Relaxed crystal structures

SrZr4(PO4)6 (R-3), relaxed in r2SCAN:
{"group": "R-3", "cell": {"a": 8.737, "c": 23.458}, "sites": [["Sr", "3a", 0, 0, 0], ["Zr", "6c", 0, 0, 0.1495], ["Zr", "6c", 0, 0, 0.3559], ["P", "18f", 0.0083, 0.2907, 0.7476], ["O", "18f", 0.0026, 0.1823, 0.088], ["O", "18f", 0.0034, 0.8085, 0.1972], ["O", "18f", 0.057, 0.2202, 0.4029], ["O", "18f", 0.0654, 0.2187, 0.6975]]}

Be3P2 (I-42d), relaxed in r2SCAN:
{"group": "I-42d", "cell": {"a": 5.109, "c": 10.074}, "sites": [["Be", "4a", 0, 0, 0], ["Be", "8c", 0, 0, 0.25], ["P", "8d", 0.2466, 0.25, 0.125]]}

Be7P2Se4 (P-4m2), relaxed in r2SCAN:
{"group": "P-4m2", "cell": {"a": 3.614, "c": 15.524}, "sites": [["Be", "1a", 0, 0, 0], ["Be", "1b", 0.5, 0.5, 0], ["Be", "2f", 0.5, 0.5, 0.166], ["Be", "2e", 0, 0, 0.3324], ["Be", "1c", 0.5, 0.5, 0.5], ["P", "2g", 0, 0.5, 0.082], ["Se", "2g", 0, 0.5, 0.7513], ["Se", "2g", 0, 0.5, 0.4162]]}

Be6As3P (C2), relaxed in r2SCAN:
{"group": "I2", "cell": {"a": 10.362, "b": 5.263, "c": 5.261, "beta": 90.16}, "sites": [["Be", "4c", 0.8768, 0.0083, 0.7588], ["Be", "4c", 0.1215, 0.009, 0.7564], ["Be", "4c", 0.8758, 0.4943, 0.7558], ["P", "2a", 0, 0.247, 0], ["As", "2b", 0, 0.7539, 0.5], ["As", "4c", 0.7495, 0.2476, 0.4989]]}

Be3P2 (I-42d), relaxed in BEEF-vdW:
{"group": "I-42d", "cell": {"a": 5.106, "c": 10.071}, "sites": [["Be", "4a", 0, 0, 0], ["Be", "8c", 0, 0, 0.2493], ["P", "8d", 0.2479, 0.25, 0.125]]}
